Relaxed surfaces of Tm3Mg2Al (P-3m1)

Miller indices refer to the conventional cell with roughly a = 5.2 Å, c = 6.4 Å. A slab's termination, or an adsorbate's site, needn't be the most stable one. Unless it was free, the lattice is the bulk crystal's, which may come from another functional.

A (10-11) slab (4 Al, 8 Mg and 12 Tm atoms), relaxed in r2SCAN with the first 12 atoms held:
24
Lattice="5.1777 0 0 2.5889 7.7783 0 0 0 28.2047" pbc="T T F"
Tm 2.589 5.145 11.314
Tm 2.589 0.012 11.351
Tm 5.178 2.656 11.387
Mg 2.589 7.731 13.138
Al 2.589 2.608 13.182
Mg 5.178 5.264 13.227
Tm 5.178 2.561 14.978
Tm 2.589 5.205 15.014
Tm 2.589 0.071 15.051
Al 5.178 0.023 16.846
Mg 5.178 5.146 16.802
Mg 2.589 2.679 16.891
Tm 5.178 2.707 7.749
Tm 5.178 7.684 7.729
Tm 2.589 5.194 7.825
Mg 5.178 0.093 9.535
Mg 2.589 2.515 9.492
Al 5.178 5.204 9.564
Tm 2.589 5.3 18.643
Tm 2.589 0.036 18.699
Tm 5.178 2.523 18.715
Al 5.178 5.167 20.2
Mg 2.589 2.9 20.663
Mg 2.589 7.598 20.764

A (01-12) slab (5 Al, 10 Mg and 15 Tm atoms), relaxed in r2SCAN:
30
Lattice="5.1777 0 0 0 10.9919 0 0 0 25.7965" pbc="T T F"
Mg 0 3.624 7.385
Mg 0 7.294 7.589
Tm 2.589 9.26 7.714
Al 0 0.03 7.858
Tm 2.589 1.815 7.874
Tm 2.589 5.387 7.915
Tm 0 5.426 10.246
Tm 0 1.932 10.251
Mg 2.589 7.379 10.26
Tm 0 9.103 10.276
Al 2.589 3.646 10.402
Mg 2.589 10.937 10.408
Tm 2.589 5.538 12.82
Mg 0 10.989 12.841
Tm 2.589 1.821 12.898
Al 0 7.317 12.898
Mg 0 3.645 12.955
Tm 2.589 9.096 12.976
Mg 2.589 3.697 15.388
Al 2.589 10.987 15.395
Tm 0 1.71 15.545
Tm 0 5.531 15.52
Mg 2.589 7.255 15.537
Tm 0 9.208 15.551
Tm 2.589 1.827 17.923
Al 0 3.611 17.938
Tm 2.589 9.247 17.882
Tm 2.589 5.373 18.083
Mg 0 7.339 18.207
Mg 0 0.018 18.411

A (11-20) slab (5 Al, 10 Mg and 15 Tm atoms), relaxed in r2SCAN:
30
Lattice="6.3558 0 0 0 8.9681 0 0 0 25.6555" pbc="T T F"
Mg 2.22 3.048 7.395
Mg 4.135 5.92 7.395
Tm 3.178 0 7.73
Tm 5.441 2.961 7.805
Tm 0.915 6.008 7.805
Al 0 0 7.872
Tm 3.178 4.484 10.083
Tm 1.114 1.561 10.249
Tm 5.242 7.407 10.249
Mg 4.275 1.47 10.28
Al 0 4.484 10.324
Mg 2.081 7.498 10.28
Al 0 0 12.828
Tm 3.178 0 12.828
Tm 5.371 2.981 12.828
Mg 2.226 3.078 12.828
Mg 4.13 5.891 12.828
Tm 0.985 5.987 12.828
Al 0 4.484 15.331
Mg 4.275 1.47 15.376
Tm 1.114 1.561 15.406
Tm 5.242 7.407 15.406
Mg 2.081 7.498 15.376
Tm 3.178 4.484 15.573
Al 0 0 17.783
Tm 5.441 2.961 17.85
Tm 0.915 6.008 17.85
Tm 3.178 0 17.925
Mg 2.22 3.048 18.26
Mg 4.135 5.92 18.26

A (0001) slab (2 Al, 4 Mg and 6 Tm atoms), relaxed in r2SCAN with the first 4 atoms held:
12
Lattice="5.1777 0 0 -2.5889 4.484 0 0 0 26.812" pbc="T T F"
Tm 0 0 11.824
Mg 0 2.989 12.806
Tm 2.589 1.495 14.006
Al 0 0 15.002
Tm 2.589 1.495 7.704
Al 0 0 8.579
Tm 0 2.989 9.56
Mg 2.589 1.495 10.854
Tm 0 2.989 16.072
Mg 2.589 1.495 17.481
Tm 0 0 17.95
Mg 0 2.989 19.136

A (10-10) slab (3 Al, 6 Mg and 9 Tm atoms), relaxed in r2SCAN:
18
Lattice="5.1777 0 0 0 6.3558 0 0 0 27.2575" pbc="T T F"
Mg 0 2.085 7.596
Tm 0 5.312 7.819
Al 2.589 0.063 9.107
Tm 2.589 3.234 9.115
Tm 0 0.993 10.602
Mg 0 4.149 10.699
Mg 2.589 2.192 12.098
Tm 2.589 5.34 12.168
Al 0 0 13.629
Tm 0 3.178 13.629
Tm 2.589 1.016 15.09
Mg 2.589 4.164 15.159
Mg 0 2.207 16.559
Tm 0 5.363 16.656
Tm 2.589 3.122 18.142
Al 2.589 6.293 18.151
Tm 0 1.043 19.439
Mg 0 4.271 19.661

A (01-11) slab (8 Al, 16 Mg and 24 Tm atoms), relaxed in r2SCAN:
48
Lattice="5.1777 0 0 0 15.5567 0 0 0 29.9559" pbc="T T F"
Tm 0 2.062 7.906
Mg 2.589 4.193 8.165
Mg 0 12.49 8.438
Tm 2.589 14.544 8.543
Tm 0 6.107 8.921
Al 2.589 7.786 9.562
Al 0 15.386 9.772
Mg 2.589 11.491 10.045
Tm 2.589 1.777 10.202
Tm 0 9.499 10.151
Mg 0 3.544 10.692
Tm 2.589 5.207 11.286
Tm 0 12.735 11.448
Mg 2.589 14.584 11.793
Mg 0 6.908 12.036
Tm 2.589 8.824 12.435
Tm 0 0.958 12.583
Al 2.589 2.667 13.153
Al 0 10.257 13.272
Tm 2.589 12.02 13.734
Tm 0 4.272 13.797
Mg 2.589 6.128 14.267
Mg 0 13.869 14.37
Tm 2.589 0.028 14.866
Tm 0 7.726 15.09
Mg 2.589 9.442 15.586
Mg 0 1.627 15.688
Tm 2.589 3.483 16.159
Tm 0 11.292 16.222
Al 2.589 13.054 16.684
Al 0 5.088 16.803
Tm 2.589 6.797 17.373
Tm 0 14.487 17.521
Mg 2.589 0.847 17.92
Mg 0 8.728 18.163
Tm 2.589 10.577 18.508
Tm 0 2.548 18.67
Mg 2.589 4.211 19.264
Tm 0 5.978 19.754
Tm 2.589 13.812 19.805
Mg 0 11.821 19.911
Al 2.589 7.926 20.184
Al 0 15.526 20.394
Tm 2.589 1.648 21.035
Tm 0 8.767 21.413
Mg 2.589 10.821 21.517
Mg 0 3.562 21.791
Tm 2.589 5.693 22.05

A (12-32) slab (7 Al, 14 Mg and 21 Tm atoms), relaxed in r2SCAN:
42
Lattice="8.1979 0 0 1.6574 12.0368 0 0 0 24.3449" pbc="T T F"
Mg 3.274 0.609 7.654
Mg 1.749 8.657 7.68
Tm 4.37 6.743 7.771
Tm 7.309 10.554 7.802
Tm 0.74 2.645 7.889
Al 6.561 4.685 8.051
Mg 1.549 5.516 8.81
Mg 6.355 1.396 9.07
Tm 3.925 3.401 9.122
Al 4.846 9.421 9.152
Tm 2.438 11.439 9.248
Tm 7.311 7.435 9.268
Tm 2.471 7.974 10.611
Tm 5.694 12.007 10.647
Tm 7.529 4.005 10.716
Mg 4.982 5.91 10.73
Mg 8.231 10.052 10.707
Al 1.673 1.98 10.775
Mg 4.939 2.726 12.077
Tm 2.417 4.691 12.109
Tm 7.369 0.663 12.172
Al 8.198 6.682 12.172
Tm 5.78 8.672 12.236
Mg 3.259 10.638 12.268
Mg 8.164 3.312 13.638
Mg 3.216 7.453 13.614
Tm 8.866 9.359 13.629
Al 6.525 11.384 13.57
Tm 2.504 1.357 13.698
Tm 5.727 5.39 13.734
Tm 5.76 1.924 15.097
Tm 0.886 5.929 15.077
Al 3.352 3.942 15.193
Tm 4.273 9.962 15.223
Mg 1.843 11.968 15.274
Mg 6.649 7.848 15.535
Al 1.637 8.678 16.294
Tm 0.889 2.809 16.543
Tm 7.458 10.719 16.456
Tm 3.828 6.621 16.574
Mg 3.266 0.718 16.69
Mg 6.449 4.706 16.664

A (10-14) slab (7 Al, 14 Mg and 21 Tm atoms), relaxed in r2SCAN:
42
Lattice="5.1777 0 0 0 19.029 0 0 0 24.431" pbc="T T F"
Mg 2.589 0.156 7.502
Mg 2.589 12.705 7.745
Tm 2.589 15.999 7.784
Tm 2.589 3.346 7.893
Tm 2.589 9.386 7.9
Al 2.589 6.366 8.261
Mg 0 14.574 8.783
Al 0 2.071 9.05
Tm 0 17.941 9.115
Tm 0 5.163 9.238
Mg 0 8.296 9.358
Tm 0 11.482 9.355
Tm 2.589 1.072 10.477
Tm 2.589 13.808 10.632
Al 2.589 16.965 10.593
Mg 2.589 10.603 10.83
Mg 2.589 4.367 10.894
Tm 2.589 7.504 10.989
Tm 0 15.839 11.936
Mg 0 0.047 12.15
Tm 0 3.184 12.215
Al 0 12.699 12.215
Mg 0 6.321 12.281
Tm 0 9.558 12.495
Tm 2.589 17.894 13.442
Mg 2.589 2.002 13.537
Mg 2.589 14.795 13.601
Al 2.589 8.432 13.838
Tm 2.589 11.589 13.799
Tm 2.589 5.297 13.954
Tm 0 13.915 15.076
Mg 0 17.101 15.073
Tm 0 1.206 15.193
Tm 0 7.457 15.316
Al 0 4.297 15.381
Mg 0 10.823 15.648
Al 2.589 0.002 16.17
Tm 2.589 3.022 16.538
Tm 2.589 16.012 16.531
Tm 2.589 9.398 16.647
Mg 2.589 12.693 16.686
Mg 2.589 6.213 16.929

A (11-21) slab (10 Al, 20 Mg and 30 Tm atoms), relaxed in r2SCAN:
60
Lattice="8.1979 0 0 1.6129 15.0152 0 0 0 27.288" pbc="T T F"
Tm 4.31 13.617 7.834
Mg 6.89 3.262 8.018
Mg 3.252 10.533 7.962
Tm 7.488 14.875 8.587
Tm 2.575 7.348 8.736
Al 6.52 11.949 9.018
Al 1.583 4.25 9.157
Tm 5.598 8.888 9.324
Tm 0.793 1.219 9.408
Mg 1.641 13.048 9.433
Mg 5.099 5.602 9.451
Tm 4.159 2.594 9.914
Tm 8.972 10.041 10.027
Mg 8.047 6.92 10.113
Mg 4.982 14.644 10.578
Tm 4.038 11.593 10.864
Tm 7.368 3.971 10.966
Al 6.502 1.029 11.335
Al 3.275 8.66 11.422
Tm 2.414 5.613 11.68
Tm 7.435 13.057 11.696
Mg 1.773 2.521 12.077
Mg 6.554 10.044 12.132
Tm 5.723 6.944 12.337
Tm 2.433 14.415 12.379
Mg 4.824 3.896 12.799
Mg 1.58 11.317 12.847
Tm 8.975 8.289 13.15
Tm 4.124 0.877 13.3
Al 4.944 12.892 13.581
Al 8.159 5.328 13.707
Tm 7.366 2.328 13.988
Tm 4.128 9.932 14.138
Mg 3.326 6.903 14.441
Mg 8.279 14.324 14.489
Tm 2.473 3.805 14.909
Tm 7.38 11.276 14.951
Mg 1.52 0.684 15.211
Mg 6.549 8.176 15.156
Tm 5.668 5.164 15.592
Tm 2.491 12.607 15.608
Al 1.63 9.56 15.866
Al 4.989 2.176 15.953
Tm 5.735 14.249 16.322
Tm 0.867 6.628 16.424
Mg 8.121 3.577 16.71
Mg 5.056 11.3 17.175
Tm 4.131 8.179 17.261
Tm 7.332 0.611 17.374
Mg 8.004 12.618 17.837
Tm 2.499 1.986 17.88
Mg 3.265 5.172 17.855
Tm 7.505 9.332 17.964
Al 3.323 13.97 18.131
Al 6.583 6.272 18.27
Tm 2.331 10.872 18.552
Tm 5.615 3.345 18.701
Mg 1.653 7.687 19.326
Mg 6.213 14.958 19.27
Tm 0.595 4.603 19.454
